Relaxed structures from a DFT study of CH3C(CH2)C(CH3)CH3 adsorbed on Ru(10-11)

They can include metastable forms and reference structures, such as a clean host or a free molecule. Learned potentials proposed many of the starting structures, and made any amorphous part.

A slab (C6H11Ru56), relaxed in rev-vdW-DF2 with the first 28 atoms held:
73
Lattice="9.7555 0 0 -4.8777 9.4871 0 0 0 25" pbc="T T F"
Ru 3.493 0 6
Ru 8.371 1.355 6
Ru 3.493 2.711 6
Ru -1.385 4.066 6
Ru 3.493 5.421 6
Ru -1.385 6.777 6
Ru 3.493 8.132 6
Ru 0.866 0 6.343
Ru 5.743 1.355 6.343
Ru 0.866 2.711 6.343
Ru 5.744 4.066 6.343
Ru 0.866 5.421 6.343
Ru 5.744 6.777 6.343
Ru 0.866 8.132 6.343
Ru 7.241 0 8.058
Ru 2.363 1.355 8.058
Ru 7.241 2.711 8.058
Ru 2.363 4.066 8.058
Ru -2.515 5.421 8.058
Ru 2.363 6.777 8.058
Ru -2.515 8.132 8.058
Ru 4.614 0 8.401
Ru -0.264 1.355 8.401
Ru 4.614 2.711 8.401
Ru -0.264 4.066 8.401
Ru 4.614 5.421 8.401
Ru -0.264 6.777 8.401
Ru 4.614 8.132 8.401
Ru 1.229 0.008 10.138
Ru 6.109 1.363 10.146
Ru 1.224 2.716 10.15
Ru 6.097 4.072 10.151
Ru 1.22 5.428 10.159
Ru 6.103 6.788 10.15
Ru 1.234 8.146 10.181
Ru 8.351 0.013 10.461
Ru 3.505 1.341 10.5
Ru 8.355 2.719 10.491
Ru 3.473 4.076 10.485
Ru -1.405 5.418 10.481
Ru 3.472 6.782 10.49
Ru -1.372 8.149 10.494
Ru 0.148 1.365 12.125
Ru 5.005 2.742 12.145
Ru 0.135 4.064 12.15
Ru 5.002 5.427 12.145
Ru 0.14 6.751 12.134
Ru 5.008 8.135 12.126
Ru 0.087 9.463 12.247
Ru 7.257 1.4 12.443
Ru 2.348 2.715 12.422
Ru 7.221 4.083 12.424
Ru 2.35 5.396 12.43
Ru -2.544 6.782 12.409
Ru -2.558 9.484 12.408
Ru 2.391 8.138 12.541
C 7.563 0.01 14.252
H 7.299 1.126 14.351
H -0.7 7.049 14.422
C 0.196 9.075 14.422
C 1.611 8.58 14.553
H -1.855 8.383 14.716
H 3.661 9.333 14.717
H 5.406 1.75 14.852
C -0.819 8.044 14.908
H 3.745 1.189 15.078
C 4.8 0.895 15.186
H 1.344 6.537 15.301
H 2.994 7.178 15.465
C 1.928 7.444 15.509
H -0.732 7.878 16.001
H 5.001 0.737 16.266
H 1.699 7.76 16.546

A slab (C6H11Ru56), relaxed in rev-vdW-DF2 with the first 28 atoms held:
73
Lattice="9.7555 0 0 -4.8777 9.4871 0 0 0 25" pbc="T T F"
Ru 3.493 0 6
Ru 8.371 1.355 6
Ru 3.493 2.711 6
Ru -1.385 4.066 6
Ru 3.493 5.421 6
Ru -1.385 6.777 6
Ru 3.493 8.132 6
Ru 0.866 0 6.343
Ru 5.743 1.355 6.343
Ru 0.866 2.711 6.343
Ru 5.744 4.066 6.343
Ru 0.866 5.421 6.343
Ru 5.744 6.777 6.343
Ru 0.866 8.132 6.343
Ru 7.241 0 8.058
Ru 2.363 1.355 8.058
Ru 7.241 2.711 8.058
Ru 2.363 4.066 8.058
Ru -2.515 5.421 8.058
Ru 2.363 6.777 8.058
Ru -2.515 8.132 8.058
Ru 4.614 0 8.401
Ru -0.264 1.355 8.401
Ru 4.614 2.711 8.401
Ru -0.264 4.066 8.401
Ru 4.614 5.421 8.401
Ru -0.264 6.777 8.401
Ru 4.614 8.132 8.401
Ru 6.095 6.784 10.139
Ru 1.226 0.004 10.162
Ru 6.097 1.358 10.151
Ru 1.221 2.717 10.152
Ru 6.105 4.082 10.157
Ru 1.224 5.434 10.154
Ru 1.229 8.134 10.15
Ru 8.364 0.003 10.481
Ru 3.472 1.36 10.491
Ru 8.346 2.721 10.483
Ru 3.476 4.063 10.485
Ru -1.41 5.436 10.496
Ru 3.502 6.787 10.49
Ru -1.406 8.133 10.487
Ru 5.018 0.008 12.136
Ru 0.113 1.391 12.131
Ru 5.016 2.709 12.145
Ru 0.151 4.072 12.134
Ru 5.009 5.405 12.135
Ru 0.141 6.774 12.142
Ru 5.026 8.145 12.174
Ru 7.218 1.352 12.423
Ru 2.347 2.719 12.423
Ru 7.23 4.041 12.428
Ru 2.352 5.431 12.423
Ru 2.346 8.136 12.413
Ru 2.365 0.052 12.456
Ru -2.474 6.734 12.627
C -3.538 8.177 14.129
H 5.127 8.402 14.306
H -2.96 9.078 14.483
C -3.141 6.863 14.658
H -1.994 4.352 14.835
H 4.558 6.175 14.776
C -1.743 6.542 14.768
H 0.283 7.327 14.887
H -0.951 8.598 14.893
H -0.325 4.932 15.035
H 5.751 4.936 15.228
C -0.736 7.577 15.232
C -1.375 5.161 15.271
C 5.53 6.01 15.271
H 5.415 6.288 16.337
H -0.712 7.576 16.341
H -1.495 5.101 16.371

A slab (C6H11Ru56), relaxed in rev-vdW-DF2 with the first 28 atoms held:
73
Lattice="9.7555 0 0 -4.8777 9.4871 0 0 0 25" pbc="T T F"
Ru 3.493 0 6
Ru 8.371 1.355 6
Ru 3.493 2.711 6
Ru -1.385 4.066 6
Ru 3.493 5.421 6
Ru -1.385 6.777 6
Ru 3.493 8.132 6
Ru 0.866 0 6.343
Ru 5.743 1.355 6.343
Ru 0.866 2.711 6.343
Ru 5.744 4.066 6.343
Ru 0.866 5.421 6.343
Ru 5.744 6.777 6.343
Ru 0.866 8.132 6.343
Ru 7.241 0 8.058
Ru 2.363 1.355 8.058
Ru 7.241 2.711 8.058
Ru 2.363 4.066 8.058
Ru -2.515 5.421 8.058
Ru 2.363 6.777 8.058
Ru -2.515 8.132 8.058
Ru 4.614 0 8.401
Ru -0.264 1.355 8.401
Ru 4.614 2.711 8.401
Ru -0.264 4.066 8.401
Ru 4.614 5.421 8.401
Ru -0.264 6.777 8.401
Ru 4.614 8.132 8.401
Ru 6.092 1.355 10.142
Ru 6.099 4.072 10.147
Ru 1.223 5.435 10.15
Ru 1.227 8.14 10.14
Ru 1.225 0.013 10.176
Ru 1.216 2.714 10.16
Ru 6.11 6.786 10.172
Ru 3.463 1.357 10.483
Ru 8.358 2.708 10.494
Ru 3.464 4.064 10.477
Ru -1.398 5.41 10.472
Ru 3.489 6.793 10.486
Ru -1.41 8.124 10.481
Ru 3.505 9.486 10.501
Ru 5.018 2.707 12.133
Ru 0.116 4.1 12.144
Ru 4.99 5.388 12.126
Ru 0.125 6.778 12.128
Ru 0.134 9.482 12.133
Ru 0.108 1.385 12.179
Ru 5.017 8.11 12.188
Ru 7.19 1.361 12.413
Ru 2.364 2.775 12.412
Ru 7.212 4.067 12.425
Ru 2.339 5.445 12.425
Ru 2.322 8.141 12.416
Ru 2.411 0.101 12.537
Ru -2.535 6.78 12.476
H -0.237 0.666 14.099
C -3.622 7.621 14.21
H 5.052 7.984 14.214
C -2.621 8.625 14.606
C 1.948 0.543 14.654
H 6.12 6.688 14.796
C 0.518 1.011 14.867
H 0.467 2.107 14.939
H 2.753 2.524 15.024
H 3.977 1.244 15.129
H -1.207 7.038 15.058
H -0.49 8.654 15.116
C 2.928 1.478 15.343
C -1.404 8.085 15.332
H 0.09 0.592 15.802
H 2.777 1.453 16.441
H -1.584 8.13 16.423

A slab (C6H11Ru56), relaxed in rev-vdW-DF2 with the first 28 atoms held:
73
Lattice="9.7555 0 0 -4.8777 9.4871 0 0 0 25" pbc="T T F"
Ru 3.493 0 6
Ru 8.371 1.355 6
Ru 3.493 2.711 6
Ru -1.385 4.066 6
Ru 3.493 5.421 6
Ru -1.385 6.777 6
Ru 3.493 8.132 6
Ru 0.866 0 6.343
Ru 5.743 1.355 6.343
Ru 0.866 2.711 6.343
Ru 5.744 4.066 6.343
Ru 0.866 5.421 6.343
Ru 5.744 6.777 6.343
Ru 0.866 8.132 6.343
Ru 7.241 0 8.058
Ru 2.363 1.355 8.058
Ru 7.241 2.711 8.058
Ru 2.363 4.066 8.058
Ru -2.515 5.421 8.058
Ru 2.363 6.777 8.058
Ru -2.515 8.132 8.058
Ru 4.614 0 8.401
Ru -0.264 1.355 8.401
Ru 4.614 2.711 8.401
Ru -0.264 4.066 8.401
Ru 4.614 5.421 8.401
Ru -0.264 6.777 8.401
Ru 4.614 8.132 8.401
Ru 1.235 0.003 10.143
Ru 1.22 2.718 10.149
Ru 6.103 6.792 10.147
Ru 1.229 8.139 10.142
Ru 6.107 1.355 10.171
Ru 6.09 4.074 10.15
Ru 1.223 5.432 10.162
Ru 8.35 0.016 10.469
Ru 3.493 1.354 10.487
Ru 8.341 2.72 10.491
Ru 3.469 4.077 10.491
Ru -1.396 5.43 10.483
Ru 3.464 6.792 10.492
Ru -1.373 8.137 10.492
Ru 0.157 1.353 12.121
Ru 5.007 2.731 12.148
Ru 0.128 4.058 12.142
Ru 5.013 5.436 12.138
Ru 5.008 8.145 12.127
Ru 0.14 6.778 12.157
Ru 0.151 9.48 12.166
Ru 2.343 0.001 12.415
Ru 2.343 2.705 12.423
Ru 7.214 4.092 12.421
Ru 2.378 5.362 12.441
Ru -2.551 6.793 12.415
Ru 7.266 1.412 12.457
Ru 2.438 8.125 12.626
C 0.584 7.973 14.091
H -0.138 7.126 14.263
H 7.941 1.471 14.406
H 0.052 8.916 14.36
H 1.666 5.561 14.646
C 1.914 7.725 14.664
H 6.227 0.925 14.796
C 2.861 8.794 14.766
C 7.293 0.735 14.981
H 4.678 7.597 15.05
H 4.917 9.351 15.092
C 2.174 6.357 15.242
H 3.241 6.117 15.312
C 4.223 8.543 15.373
H 7.498 1.056 16.022
H 1.736 6.282 16.256
H 4.152 8.536 16.479

A slab (C6H11Ru56), relaxed in rev-vdW-DF2 with the first 28 atoms held:
73
Lattice="9.7555 0 0 -4.8777 9.4871 0 0 0 25" pbc="T T F"
Ru 3.493 0 6
Ru 8.371 1.355 6
Ru 3.493 2.711 6
Ru -1.385 4.066 6
Ru 3.493 5.421 6
Ru -1.385 6.777 6
Ru 3.493 8.132 6
Ru 0.866 0 6.343
Ru 5.743 1.355 6.343
Ru 0.866 2.711 6.343
Ru 5.744 4.066 6.343
Ru 0.866 5.421 6.343
Ru 5.744 6.777 6.343
Ru 0.866 8.132 6.343
Ru 7.241 0 8.058
Ru 2.363 1.355 8.058
Ru 7.241 2.711 8.058
Ru 2.363 4.066 8.058
Ru -2.515 5.421 8.058
Ru 2.363 6.777 8.058
Ru -2.515 8.132 8.058
Ru 4.614 0 8.401
Ru -0.264 1.355 8.401
Ru 4.614 2.711 8.401
Ru -0.264 4.066 8.401
Ru 4.614 5.421 8.401
Ru -0.264 6.777 8.401
Ru 4.614 8.132 8.401
Ru 1.228 0.017 10.148
Ru 6.108 1.358 10.144
Ru 1.203 2.719 10.102
Ru 6.102 4.07 10.156
Ru 1.216 5.424 10.151
Ru 6.09 6.788 10.152
Ru 1.215 8.141 10.152
Ru 8.344 0.005 10.486
Ru 3.473 1.385 10.514
Ru -1.397 2.717 10.487
Ru 3.48 4.051 10.504
Ru -1.416 5.433 10.486
Ru 3.468 6.785 10.481
Ru -1.397 8.152 10.498
Ru 0.143 1.375 12.13
Ru 0.178 4.054 12.133
Ru 5.012 5.445 12.136
Ru 0.134 6.776 12.141
Ru 5.011 8.146 12.142
Ru 5.002 2.735 12.209
Ru 0.146 9.463 12.173
Ru 7.266 4.126 12.422
Ru 2.342 5.449 12.427
Ru -2.538 6.789 12.424
Ru 2.374 8.094 12.419
Ru -2.549 9.484 12.437
Ru 7.28 1.365 12.453
Ru 2.372 2.725 12.574
C 5.433 1.408 13.974
H 4.972 0.385 14.157
H 6.461 1.395 14.441
C 4.62 2.556 14.387
H 2.956 0.166 14.477
C 3.144 2.404 14.577
H 6.415 3.644 14.943
H 2.746 4.524 15.044
H 4.935 4.62 15.046
C 2.682 1.05 15.113
C 5.341 3.611 15.2
H 1.595 1.033 15.26
H 1.395 3.419 15.377
C 2.49 3.514 15.403
H 3.167 0.826 16.087
H 5.258 3.372 16.279
H 2.808 3.445 16.464
